Relaxed structures from a DFT study of the CsCl-type RuSi(110) / 7 atomic planes of N-terminated rock-salt TiN(111) / CsCl-type RuSi(110) junction

They can include metastable forms and reference structures, such as a clean host or a free molecule. Learned potentials proposed many of the starting structures, and made any amorphous part.

The stack (44 N, 67 Ru, 67 Si and 33 Ti atoms), relaxed in r2SCAN under constraints:
211
Lattice="5.0922 0 0 -1.9854 16.5885 0 0 0 41" pbc="T T F"
Si 0.206 0.355 6.5
Ru 2.752 0.355 6.5
Ru 1.014 2.725 6.5
Si 3.56 2.725 6.5
Si 1.821 5.094 6.5
Ru 4.367 5.094 6.5
Si 0.083 7.464 6.5
Ru 2.629 7.464 6.5
Ru 0.89 9.834 6.5
Si 3.436 9.834 6.5
Ru -0.848 12.204 6.5
Si 1.698 12.204 6.5
Si -0.041 14.574 6.5
Ru 2.505 14.574 6.5
Si 1.883 1.54 8.559
Ru 4.429 1.54 8.559
Si 0.144 3.91 8.559
Ru 2.69 3.91 8.559
Ru 0.952 6.279 8.559
Si 3.498 6.279 8.559
Ru -0.787 8.649 8.559
Si 1.759 8.649 8.559
Si 0.021 11.019 8.559
Ru 2.567 11.019 8.559
Ru 0.829 13.389 8.559
Si 3.375 13.389 8.559
Ru -0.91 15.758 8.559
Si 1.636 15.758 8.559
Ru 0.895 9.842 10.53
Ru 2.769 0.366 10.6
Ru 1.057 2.727 10.581
Si 3.593 2.744 10.645
Ru 4.397 5.105 10.621
Si 0.103 7.444 10.602
Ru 2.584 7.416 10.587
Si 3.403 9.835 10.6
Ru -0.878 12.199 10.577
Si 1.666 12.213 10.615
Si -0.059 14.603 10.622
Ru 2.5 14.583 10.581
Si 0.198 0.4 10.66
Si 1.833 5.06 10.666
Ru -0.784 8.64 12.468
Ru 4.462 1.593 12.628
Si 1.7 8.684 12.637
Ru 2.496 10.998 12.594
Ru 0.788 13.389 12.584
Si 3.32 13.412 12.636
Ru -0.905 15.778 12.62
Si 1.908 1.606 12.684
Ru 2.702 3.973 12.683
Si 3.626 6.287 12.728
Si -0.064 11.031 12.663
Si 1.642 15.798 12.691
Ru 0.954 6.235 12.774
Si 0.033 3.953 13.074
Ru 2.709 0.41 14.601
Ru 2.732 7.684 14.567
Ru 0.602 9.747 14.602
Ru -0.961 12.246 14.555
Ru 2.515 14.49 14.582
Si 2.416 5.249 14.66
Si 0.025 0.436 14.8
Ru 1.124 2.633 14.78
Si 0.118 7.215 14.799
Si 0.004 14.746 14.792
Si 3.04 10.135 14.944
Si 1.365 12.275 14.864
N 2.535 1.795 16.338
N 2.608 4.883 16.344
N 0.011 3.321 16.381
N 0.161 6.465 16.409
N 0.456 12.421 16.484
N 0.356 15.369 16.478
N 5.032 0.297 16.561
N 2.799 7.985 16.623
N 0.278 9.457 16.647
N 2.937 10.874 16.579
N 2.958 13.912 16.633
Ti 3.431 3.281 17.387
Ti 0.855 4.798 17.373
Ti 3.478 6.384 17.386
Ti 3.265 0.351 17.478
Ti 0.816 1.847 17.484
Ti 1.065 7.9 17.534
Ti 1.178 10.855 17.595
Ti -1.295 12.417 17.583
Ti 1.287 13.917 17.635
Ti -1.291 15.385 17.602
Ti 3.701 9.389 17.74
N 4.209 1.837 18.744
N 1.721 3.357 18.684
N 4.334 4.875 18.69
N 1.631 0.326 18.819
N 1.86 6.392 18.76
N -0.612 7.894 18.865
N 1.983 9.425 18.925
N -0.496 10.929 18.918
N 2.09 12.414 18.896
N -0.429 13.912 18.896
N 2.128 15.423 18.865
Ti 0.041 3.346 19.942
Ti 2.61 4.827 19.896
Ti 0.134 6.37 19.94
Ti 5.007 0.336 20.008
Ti 2.518 1.866 19.98
Ti 2.77 7.889 20.082
Ti 2.888 10.938 20.145
Ti 0.372 12.404 20.125
Ti 2.975 13.919 20.136
Ti 0.451 15.434 20.101
Ti 0.314 9.434 20.159
N 3.41 3.353 21.148
N 0.942 4.837 21.133
N 3.316 0.356 21.232
N 0.836 1.864 21.209
N 3.545 6.364 21.168
N 1.061 7.868 21.264
N 1.264 13.953 21.329
N -1.229 15.455 21.314
N 3.677 9.382 21.351
N 1.197 10.912 21.384
N -1.298 12.437 21.369
Ti 4.327 4.878 22.324
Ti 4.222 1.868 22.423
Ti 1.854 6.35 22.454
Ti 1.599 0.431 22.589
Ti 1.771 3.351 22.587
Ti -0.561 7.869 22.623
Ti 2.095 12.434 22.61
Ti -0.378 13.942 22.632
Ti 2.221 15.537 22.587
Ti 2.07 9.45 22.669
Ti -0.506 10.989 22.676
N 2.654 4.84 23.394
N 0.138 6.285 23.402
N 2.536 1.846 23.543
N 4.971 0.434 23.558
N -0.052 3.352 23.552
N 2.769 7.787 23.611
N 2.947 14.012 23.599
N 0.321 9.352 23.69
N 2.916 10.914 23.681
N 0.36 12.42 23.734
N 0.495 15.503 23.784
Ru 3.88 1.9 25.133
Si 0.073 4.071 25.14
Si 2.854 6.996 25.196
Ru 1.798 11.52 25.26
Si 2.956 13.683 25.306
Si 0.931 16.217 25.329
Ru 2.422 4.543 25.386
Ru 0.22 6.525 25.446
Si 0.525 8.935 25.354
Ru 0.288 13.77 25.377
Si 4.937 0.686 26.946
Si 2.939 10.212 26.953
Si 3.065 3.049 27.144
Ru 2.007 7.943 27.219
Si -0.677 15.019 27.177
Ru 1.994 15.029 27.166
Ru 2.231 0.733 27.294
Ru 0.465 3.124 27.316
Si 1.26 5.484 27.347
Si -0.678 7.876 27.276
Ru 0.266 10.198 27.323
Si 1.053 12.573 27.326
Ru -1.482 12.568 27.355
Ru 3.761 5.512 27.525
Si 1.292 1.965 29.32
Si -0.439 4.311 29.337
Si 1.138 9.127 29.315
Ru 3.634 9.101 29.34
Si -0.617 11.444 29.334
Si 2.78 13.814 29.283
Ru 0.23 13.869 29.297
Ru -1.527 16.207 29.304
Si 1.059 16.214 29.283
Ru 3.806 2.019 29.358
Ru 2.02 4.36 29.412
Si 2.852 6.734 29.354
Ru 0.362 6.802 29.371
Ru 1.904 11.482 29.382
Ru 2.132 0.805 31.379
Si 4.678 0.805 31.379
Ru 0.393 3.175 31.379
Si 2.939 3.175 31.379
Si 1.201 5.545 31.379
Ru 3.747 5.545 31.379
Si -0.538 7.915 31.379
Ru 2.008 7.915 31.379
Ru 0.27 10.285 31.379
Si 2.816 10.285 31.379
Ru -1.469 12.654 31.379
Si 1.077 12.654 31.379
Si -0.661 15.024 31.379
Ru 1.885 15.024 31.379
Si 1.262 1.99 33.438
Ru 3.808 1.99 33.438
Si -0.476 4.36 33.438
Ru 2.07 4.36 33.438
Ru 0.331 6.73 33.438
Si 2.877 6.73 33.438
Si 1.139 9.1 33.438
Ru 3.685 9.1 33.438
Si -0.6 11.469 33.438
Ru 1.946 11.469 33.438
Ru 0.208 13.839 33.438
Si 2.754 13.839 33.438
Ru -1.531 16.209 33.438
Si 1.016 16.209 33.438

The stack (44 N, 68 Ru, 68 Si and 33 Ti atoms), relaxed in r2SCAN under constraints:
213
Lattice="5.0922 0 0 -1.9854 16.5885 0 0 0 41" pbc="T T F"
Si 1.677 1.185 6.5
Ru 4.223 1.185 6.5
Si -0.062 3.555 6.5
Ru 2.484 3.555 6.5
Ru 0.746 5.924 6.5
Si 3.292 5.924 6.5
Ru -0.993 8.294 6.5
Si 1.553 8.294 6.5
Si -0.185 10.664 6.5
Ru 2.361 10.664 6.5
Ru 0.622 13.034 6.5
Si 3.169 13.034 6.5
Ru -1.116 15.404 6.5
Si 1.43 15.404 6.5
Si 0 0 8.559
Ru 2.546 0 8.559
Ru 0.808 2.37 8.559
Si 3.354 2.37 8.559
Si 1.615 4.74 8.559
Ru 4.161 4.74 8.559
Si -0.123 7.109 8.559
Ru 2.423 7.109 8.559
Ru 0.684 9.479 8.559
Si 3.23 9.479 8.559
Ru -1.054 11.849 8.559
Si 1.492 11.849 8.559
Si -0.247 14.219 8.559
Ru 2.299 14.219 8.559
Ru 2.486 3.548 10.534
Si 1.695 1.196 10.623
Ru 4.244 1.189 10.591
Si -0.038 3.558 10.62
Ru 0.75 5.943 10.551
Si 3.264 5.925 10.62
Si 1.534 8.289 10.636
Ru 4.071 8.289 10.605
Si -0.191 10.67 10.639
Ru 2.362 10.667 10.605
Ru 0.623 13.029 10.598
Si 3.169 13.036 10.637
Ru -1.12 15.396 10.581
Si 1.433 15.397 10.634
Ru 4.15 4.744 12.503
Ru 0.877 2.416 12.593
Ru 0.666 9.472 12.631
Ru 2.297 14.217 12.636
Si -1.946 16.583 12.639
Ru 0.557 16.579 12.594
Si 3.404 2.381 12.693
Si 1.625 4.728 12.713
Si -0.165 7.066 12.706
Ru 2.351 7.083 12.651
Si 3.218 9.451 12.678
Si 1.52 11.83 12.73
Ru -1.033 11.854 12.652
Si -0.241 14.225 12.739
Ru 4.315 1.146 14.521
Ru 4.054 8.258 14.599
Ru 2.443 10.534 14.638
Ru 2.701 3.678 14.685
Ru 0.558 5.749 14.675
Ru 0.685 13.004 14.666
Ru -1.173 15.486 14.654
Si -0.13 10.726 14.821
Si 1.339 15.362 14.834
Si 1.318 8.273 14.875
Si 3.182 13.042 14.892
Si 2 1.155 15.003
Si 3.019 6.112 15.006
Si 0.285 3.237 15.06
N 0.394 11.511 16.441
N 0.524 8.474 16.541
N 0.759 14.668 16.489
N 2.991 6.908 16.641
N 2.656 1.042 16.693
N 0.226 2.586 16.735
N 3.041 10.026 16.662
N 3.144 13.066 16.656
N -1.804 16.12 16.705
N 2.849 3.99 16.783
N 0.357 5.494 16.771
Ti 1.341 10.025 17.575
Ti 1.41 13.081 17.639
Ti -1.07 14.597 17.597
Ti 1.242 6.946 17.674
Ti 3.844 8.511 17.659
Ti -1.21 11.493 17.683
Ti 1.56 16.087 17.743
Ti 0.989 0.981 17.805
Ti 3.597 2.503 17.753
Ti 1.18 4.018 17.789
Ti 3.774 5.459 17.814
N 2.168 8.499 18.931
N -0.343 10.009 18.893
N 2.209 11.545 18.897
N -0.259 13.077 18.902
N 2.339 14.567 18.918
N 4.396 1.004 19.022
N -0.427 6.997 19.003
N -0.163 16.08 18.994
N 1.927 2.503 19.064
N 4.547 3.999 19.092
N 2.062 5.508 19.062
Ti 3.045 10.038 20.128
Ti 0.518 11.505 20.081
Ti 3.136 13.093 20.105
Ti 2.964 6.999 20.21
Ti 0.456 8.534 20.161
Ti 0.62 14.577 20.177
Ti -1.88 16.061 20.216
Ti 2.746 1.005 20.262
Ti 0.218 2.465 20.28
Ti 2.831 3.963 20.33
Ti 0.369 5.501 20.302
N 1.327 10.034 21.335
N -1.154 11.545 21.309
N 1.418 13.063 21.308
N 1.278 7.014 21.433
N 3.864 8.535 21.39
N -1.085 14.556 21.4
N 0.994 0.961 21.464
N 3.634 2.496 21.532
N 1.153 3.993 21.534
N 3.779 5.507 21.496
N 1.51 16.048 21.475
Ti 2.213 11.566 22.488
Ti 2.184 8.555 22.638
Ti -0.295 13.017 22.608
Ti 4.284 1.009 22.74
Ti -0.193 16.028 22.669
Ti 1.95 2.514 22.762
Ti -0.451 3.957 22.829
Ti 2.144 5.569 22.786
Ti -0.396 7.093 22.754
Ti -0.319 10.03 22.751
Ti 2.382 14.612 22.779
N 0.537 11.545 23.557
N 3.08 13.009 23.552
N 2.975 7.077 23.69
N 0.493 8.551 23.723
N 2.974 10.11 23.686
N 0.437 5.533 23.835
N 0.624 14.496 23.765
N 0.255 2.321 23.887
N 2.862 3.949 23.854
N -1.835 16.164 23.879
N 2.517 0.896 23.974
Si 0.912 0.952 24.847
Si 2.844 10.833 25.296
Ru 1.666 15.783 25.258
Si 0.599 6.269 25.445
Si 0.52 13.684 25.39
Si 2.962 4.239 25.542
Ru 1.501 8.749 25.525
Ru 0.19 11.33 25.548
Ru 3.272 6.597 25.634
Ru 3.141 13.288 25.551
Si 2.766 0.501 27.179
Ru 0.227 0.628 27.207
Si 2.442 14.811 27.314
Si 0.822 2.927 27.408
Ru 1.621 5.191 27.404
Si 4.308 5.228 27.406
Si 0.793 9.981 27.422
Ru -0.123 14.783 27.44
Ru 3.398 2.946 27.469
Si 2.503 7.734 27.491
Ru 3.365 10.029 27.521
Si -0.898 12.382 27.508
Ru -0.017 7.599 27.579
Ru 1.61 12.408 27.649
Si 4.363 1.704 29.402
Si -1.019 15.995 29.391
Ru 1.582 15.996 29.422
Ru 1.762 1.715 29.491
Ru 0.033 4.097 29.521
Si 2.576 4.061 29.478
Ru 3.341 6.429 29.513
Si 0.845 6.453 29.489
Si -0.876 8.827 29.501
Ru 1.675 8.848 29.542
Si 2.496 11.212 29.497
Si 0.717 13.624 29.473
Ru 3.316 13.632 29.544
Ru -0.095 11.191 29.57
Ru 0.106 0.544 31.543
Si 2.652 0.544 31.543
Si 0.914 2.913 31.543
Ru 3.46 2.913 31.543
Ru 1.721 5.283 31.543
Si 4.267 5.283 31.543
Ru -0.017 7.653 31.543
Si 2.529 7.653 31.543
Si 0.79 10.023 31.543
Ru 3.336 10.023 31.543
Si -0.948 12.392 31.543
Ru 1.598 12.392 31.543
Ru -0.141 14.762 31.543
Si 2.405 14.762 31.543
Ru 1.783 1.728 33.602
Si 4.329 1.728 33.602
Ru 0.044 4.098 33.602
Si 2.591 4.098 33.602
Si 0.852 6.468 33.602
Ru 3.398 6.468 33.602
Si -0.887 8.838 33.602
Ru 1.66 8.838 33.602
Ru -0.079 11.208 33.602
Si 2.467 11.208 33.602
Si 0.729 13.577 33.602
Ru 3.275 13.577 33.602
Si -1.01 15.947 33.602
Ru 1.536 15.947 33.602

The stack (44 N, 70 Ru, 70 Si and 33 Ti atoms), relaxed in r2SCAN under constraints:
217
Lattice="5.0922 0 0 -1.9854 16.5885 0 0 0 41" pbc="T T F"
Si 1.677 1.185 6.5
Ru 4.223 1.185 6.5
Si -0.062 3.555 6.5
Ru 2.484 3.555 6.5
Ru 0.746 5.924 6.5
Si 3.292 5.924 6.5
Ru -0.993 8.294 6.5
Si 1.553 8.294 6.5
Si -0.185 10.664 6.5
Ru 2.361 10.664 6.5
Ru 0.622 13.034 6.5
Si 3.169 13.034 6.5
Ru -1.116 15.404 6.5
Si 1.43 15.404 6.5
Si 0 0 8.559
Ru 2.546 0 8.559
Ru 0.808 2.37 8.559
Si 3.354 2.37 8.559
Si 1.615 4.74 8.559
Ru 4.161 4.74 8.559
Si -0.123 7.109 8.559
Ru 2.423 7.109 8.559
Ru 0.684 9.479 8.559
Si 3.23 9.479 8.559
Ru -1.054 11.849 8.559
Si 1.492 11.849 8.559
Si -0.247 14.219 8.559
Ru 2.299 14.219 8.559
Ru 2.363 10.658 10.532
Ru 0.625 13.053 10.547
Si 1.671 1.19 10.643
Ru 4.222 1.189 10.607
Si -0.06 3.555 10.638
Ru 2.484 3.551 10.6
Ru 0.742 5.918 10.582
Si 3.295 5.918 10.633
Ru -0.971 8.299 10.592
Si 1.572 8.306 10.621
Si -0.159 10.668 10.619
Si 3.14 13.036 10.621
Ru -1.145 15.402 10.603
Si 1.409 15.399 10.638
Ru -1.061 11.852 12.499
Ru 4.157 4.739 12.637
Si -0.085 7.107 12.637
Ru 2.418 7.101 12.595
Ru 0.759 9.526 12.595
Ru 2.227 14.19 12.64
Ru 0.538 16.579 12.634
Si 3.379 2.349 12.736
Ru 0.828 2.375 12.657
Si 1.62 4.744 12.738
Si 3.28 9.496 12.69
Si 1.499 11.843 12.71
Si -0.294 14.182 12.708
Si 3.085 16.565 12.682
Ru -0.901 8.262 14.517
Ru 4.296 1.063 14.646
Ru -1.181 15.374 14.601
Ru 2.541 3.534 14.675
Ru 0.689 6.011 14.652
Ru 2.575 10.805 14.68
Ru 0.422 12.87 14.674
Si 1.732 1.249 14.835
Si 3.213 5.886 14.815
Si -0.051 3.562 14.897
Si 1.17 15.398 14.911
Si 1.874 8.284 14.986
Si 0.151 10.363 15.049
Si 2.865 13.243 15.021
N 2.248 2.031 16.458
N 2.627 5.188 16.469
N 0.392 15.6 16.574
N 4.896 0.556 16.687
N -0.082 3.587 16.66
N 0.062 6.644 16.691
N 2.54 8.17 16.68
N 0.1 9.714 16.727
N 2.858 14.053 16.65
N 2.73 11.127 16.777
N 0.232 12.641 16.772
Ti 3.203 0.558 17.586
Ti 3.283 3.606 17.65
Ti 0.803 5.127 17.593
Ti 0.652 2.028 17.705
Ti 3.423 6.619 17.701
Ti 1.111 14.076 17.738
Ti -1.38 15.62 17.673
Ti 0.863 8.103 17.779
Ti 3.467 9.633 17.766
Ti 1.046 11.149 17.762
Ti -1.448 12.589 17.815
N 1.508 0.545 18.937
N 4.066 2.068 18.912
N 1.607 3.599 18.897
N 4.212 5.092 18.909
N 1.72 6.611 18.966
N -0.8 8.13 19.004
N 1.805 9.635 19.048
N -0.569 14.142 19.016
N 2.026 15.638 18.962
N -0.674 11.13 19.083
N 1.928 12.638 19.065
Ti 2.396 2.056 20.126
Ti -0.07 3.588 20.115
Ti 2.489 5.084 20.14
Ti 4.862 0.566 20.157
Ti -0.013 6.587 20.174
Ti 2.632 8.123 20.237
Ti 0.317 15.649 20.205
Ti 0.13 9.626 20.271
Ti 2.689 11.121 20.296
Ti 0.223 12.654 20.285
Ti 2.849 14.144 20.254
N 0.691 2.072 21.346
N 3.292 3.58 21.327
N 3.188 0.568 21.395
N 0.814 5.074 21.363
N 3.418 6.58 21.407
N 0.899 8.099 21.445
N -1.393 15.66 21.448
N 3.5 9.618 21.502
N 1.012 11.111 21.514
N -1.447 12.641 21.498
N 1.111 14.165 21.474
Ti 4.067 2.121 22.596
Ti 1.573 3.56 22.649
Ti 4.244 5.076 22.645
Ti 1.756 6.607 22.632
Ti 1.508 0.634 22.673
Ti -0.805 8.091 22.71
Ti 1.966 12.682 22.706
Ti 2.013 15.678 22.738
Ti 1.816 9.583 22.818
Ti -0.664 11.104 22.761
Ti -0.584 14.151 22.824
N 2.387 2.068 23.639
N -0.111 3.582 23.634
N 2.518 4.996 23.684
N 0.079 6.54 23.731
N 2.556 8.066 23.72
N 2.815 14.154 23.724
N 4.853 0.656 23.761
N 2.701 11.123 23.751
N 0.242 15.699 23.836
N -0.008 9.521 23.942
N 0.371 12.678 23.953
Si 4.846 1.466 25.39
Si 2.468 4.347 25.362
Si 0.744 6.425 25.425
Si 2.67 11.148 25.514
Si -0.536 15.9 25.5
Si -0.594 8.824 25.596
Si 0.887 13.46 25.576
Ru 2.196 1.839 25.737
Ru 0.043 3.904 25.731
Ru 0.077 11.176 25.736
Ru 1.93 8.699 25.759
Ru 3.415 13.647 25.765
Ru 1.814 15.924 25.81
Ru 3.52 6.447 25.893
Si 2.913 0.528 27.703
Si 1.12 2.866 27.701
Si 4.431 5.213 27.721
Si 0.998 9.965 27.673
Si -0.76 12.36 27.674
Si 2.64 14.733 27.729
Ru 0.391 0.519 27.771
Ru 1.86 5.184 27.816
Ru 0.201 7.609 27.816
Si 2.704 7.603 27.774
Ru 3.554 9.971 27.774
Ru 1.79 12.334 27.754
Ru 0.095 14.719 27.777
Ru 3.68 2.858 27.912
Si 4.571 1.673 29.79
Si 2.777 4.042 29.792
Si 1.046 6.404 29.79
Ru 3.589 6.41 29.819
Si -0.677 8.792 29.778
Ru 1.877 8.792 29.829
Ru 0.135 11.159 29.811
Si 2.679 11.154 29.773
Ru -1.604 13.52 29.804
Si 0.947 13.519 29.768
Si -0.775 15.899 29.773
Ru 1.779 15.896 29.808
Ru 1.993 1.656 29.864
Ru 0.255 4.051 29.879
Ru 0.319 0.491 31.852
Si 2.865 0.491 31.852
Si 1.127 2.861 31.852
Ru 3.673 2.861 31.852
Si -0.612 5.231 31.852
Ru 1.935 5.231 31.852
Ru 0.196 7.6 31.852
Si 2.742 7.6 31.852
Si 1.004 9.97 31.852
Ru 3.55 9.97 31.852
Si -0.735 12.34 31.852
Ru 1.811 12.34 31.852
Ru 0.073 14.71 31.852
Si 2.619 14.71 31.852
Ru 1.996 1.676 33.911
Si 4.542 1.676 33.911
Ru 0.258 4.046 33.911
Si 2.804 4.046 33.911
Si 1.065 6.415 33.911
Ru 3.611 6.415 33.911
Si -0.673 8.785 33.911
Ru 1.873 8.785 33.911
Ru 0.134 11.155 33.911
Si 2.68 11.155 33.911
Ru -1.604 13.525 33.911
Si 0.942 13.525 33.911
Si -0.797 15.895 33.911
Ru 1.749 15.895 33.911

One of the parted halves (35 Ru and 35 Si atoms), relaxed in r2SCAN with the first 28 atoms held:
70
Lattice="5.0922 0 0 -1.9854 16.5885 0 0 0 41" pbc="T T F"
Si 0.206 0.355 6.5
Ru 2.752 0.355 6.5
Ru 1.014 2.725 6.5
Si 3.56 2.725 6.5
Si 1.821 5.094 6.5
Ru 4.367 5.094 6.5
Si 0.083 7.464 6.5
Ru 2.629 7.464 6.5
Ru 0.89 9.834 6.5
Si 3.436 9.834 6.5
Ru -0.848 12.204 6.5
Si 1.698 12.204 6.5
Si -0.041 14.574 6.5
Ru 2.505 14.574 6.5
Si 1.883 1.54 8.559
Ru 4.429 1.54 8.559
Si 0.144 3.91 8.559
Ru 2.69 3.91 8.559
Ru 0.952 6.279 8.559
Si 3.498 6.279 8.559
Ru -0.787 8.649 8.559
Si 1.759 8.649 8.559
Si 0.021 11.019 8.559
Ru 2.567 11.019 8.559
Ru 0.829 13.389 8.559
Si 3.375 13.389 8.559
Ru -0.91 15.758 8.559
Si 1.636 15.758 8.559
Si 0.206 0.356 10.612
Ru 2.752 0.355 10.598
Ru 1.014 2.726 10.597
Si 3.56 2.726 10.612
Si 1.821 5.095 10.612
Ru 4.367 5.095 10.598
Si 0.082 7.465 10.612
Ru 2.628 7.465 10.598
Ru 0.89 9.835 10.598
Si 3.436 9.835 10.612
Ru -0.849 12.204 10.597
Si 1.697 12.205 10.612
Si -0.041 14.574 10.612
Ru 2.505 14.574 10.598
Ru 4.429 1.542 12.618
Ru 2.69 3.911 12.619
Ru 0.951 6.281 12.619
Ru -0.788 8.65 12.619
Ru 2.566 11.02 12.619
Ru 0.827 13.39 12.618
Ru -0.911 15.76 12.619
Si 1.883 1.541 12.717
Si 0.144 3.911 12.717
Si 3.498 6.281 12.717
Si 1.758 8.65 12.717
Si 0.02 11.02 12.717
Si 3.373 13.39 12.717
Si 1.635 15.76 12.716
Ru 2.752 0.357 14.643
Ru 1.013 2.726 14.644
Ru 4.367 5.096 14.644
Ru 2.628 7.466 14.644
Ru 0.888 9.835 14.644
Ru -0.85 12.206 14.643
Ru 2.503 14.575 14.643
Si 0.206 0.356 14.759
Si 3.559 2.726 14.759
Si 1.821 5.096 14.76
Si 0.082 7.465 14.76
Si 3.435 9.836 14.759
Si 1.697 12.205 14.759
Si -0.042 14.575 14.759

One of the parted halves (44 N, 33 Ru, 33 Si and 33 Ti atoms), relaxed in r2SCAN with the first 28 atoms held:
143
Lattice="5.0922 0 0 -1.9854 16.5885 0 0 0 41" pbc="T T F"
Ru 2.132 0.805 31.379
Si 4.678 0.805 31.379
Ru 0.393 3.175 31.379
Si 2.939 3.175 31.379
Si 1.201 5.545 31.379
Ru 3.747 5.545 31.379
Si -0.538 7.915 31.379
Ru 2.008 7.915 31.379
Ru 0.27 10.285 31.379
Si 2.816 10.285 31.379
Ru -1.469 12.654 31.379
Si 1.077 12.654 31.379
Si -0.661 15.024 31.379
Ru 1.885 15.024 31.379
Si 1.262 1.99 33.438
Ru 3.808 1.99 33.438
Si -0.476 4.36 33.438
Ru 2.07 4.36 33.438
Ru 0.331 6.73 33.438
Si 2.877 6.73 33.438
Si 1.139 9.1 33.438
Ru 3.685 9.1 33.438
Si -0.6 11.469 33.438
Ru 1.946 11.469 33.438
Ru 0.208 13.839 33.438
Si 2.754 13.839 33.438
Ru -1.531 16.209 33.438
Si 1.016 16.209 33.438
N 0.005 3.33 16.526
N 2.603 4.854 16.523
N 0.11 6.383 16.537
N 5.007 0.307 16.581
N 2.506 1.816 16.553
N 2.714 7.903 16.576
N 0.223 9.411 16.613
N 2.824 10.91 16.639
N 2.926 13.897 16.64
N 0.429 15.394 16.617
N 0.331 12.405 16.65
Ti 0.784 1.802 17.316
Ti 3.374 3.31 17.289
Ti 0.873 4.822 17.27
Ti 3.472 6.336 17.287
Ti 0.987 7.849 17.328
Ti 3.289 0.297 17.35
Ti 3.596 9.363 17.378
Ti 1.108 10.87 17.408
Ti -1.385 12.375 17.423
Ti 1.212 13.878 17.416
Ti -1.287 15.38 17.385
N 1.722 3.375 18.825
N 4.328 4.895 18.817
N 1.831 6.42 18.839
N 1.628 0.356 18.891
N 4.224 1.861 18.855
N -0.652 7.936 18.886
N 1.954 9.45 18.933
N 2.15 15.444 18.927
N -0.54 10.942 18.957
N 2.056 12.444 18.967
N -0.441 13.94 18.955
Ti 2.587 4.872 19.932
Ti 0.104 6.397 19.917
Ti 5.017 0.337 20
Ti 2.517 1.856 19.989
Ti 0.021 3.373 19.957
Ti 2.724 7.918 20.014
Ti 0.251 9.443 20.08
Ti 2.848 10.931 20.087
Ti 0.348 12.437 20.089
Ti 2.948 13.934 20.101
Ti 0.437 15.443 20.074
N 3.317 0.379 21.243
N 0.829 1.882 21.226
N 3.404 3.378 21.169
N 0.924 4.88 21.154
N 3.523 6.403 21.171
N 1.042 7.91 21.237
N 3.649 9.412 21.313
N 1.169 10.928 21.345
N -1.319 12.459 21.341
N 1.253 13.965 21.323
N -1.238 15.47 21.309
Ti 4.321 4.917 22.369
Ti 4.215 1.89 22.456
Ti 1.83 6.385 22.473
Ti 1.594 0.453 22.609
Ti 1.763 3.374 22.586
Ti -0.604 7.896 22.555
Ti 2.035 9.469 22.646
Ti -0.527 11.002 22.645
Ti 2.079 12.456 22.605
Ti -0.388 13.963 22.627
Ti 2.209 15.556 22.58
N 2.635 4.875 23.407
N 0.12 6.344 23.412
N 4.966 0.451 23.575
N 2.529 1.871 23.564
N -0.065 3.386 23.566
N 2.752 7.824 23.608
N 2.935 14.023 23.596
N 0.29 9.371 23.667
N 2.887 10.934 23.657
N 0.342 12.433 23.717
N 0.488 15.517 23.784
Ru 3.868 1.913 25.159
Si 0.036 4.096 25.164
Si 2.846 7.031 25.192
Si 0.495 8.962 25.332
Ru 1.79 11.526 25.254
Si 2.952 13.69 25.302
Si 0.934 16.225 25.33
Ru 2.399 4.568 25.392
Ru 0.21 6.555 25.448
Ru 0.28 13.776 25.373
Si 2.931 10.22 26.947
Si 4.924 0.696 26.965
Si 3.044 3.068 27.16
Ru 2.003 7.948 27.229
Si -0.683 15.026 27.174
Ru 1.987 15.03 27.166
Ru 2.223 0.737 27.298
Ru 0.46 3.131 27.322
Si -0.68 7.891 27.279
Ru 0.262 10.209 27.316
Si 1.051 12.58 27.322
Si 1.246 5.498 27.352
Ru -1.488 12.574 27.35
Ru 3.758 5.518 27.519
Si 1.289 1.966 29.323
Si -0.441 4.316 29.336
Si 1.134 9.129 29.311
Ru 3.639 9.103 29.341
Si -0.619 11.446 29.331
Si 2.778 13.814 29.283
Ru 0.228 13.868 29.297
Ru -1.53 16.205 29.306
Si 1.055 16.215 29.283
Ru 3.808 2.016 29.359
Ru 2.025 4.357 29.411
Si 2.851 6.737 29.351
Ru 0.363 6.796 29.374
Ru 1.905 11.48 29.38
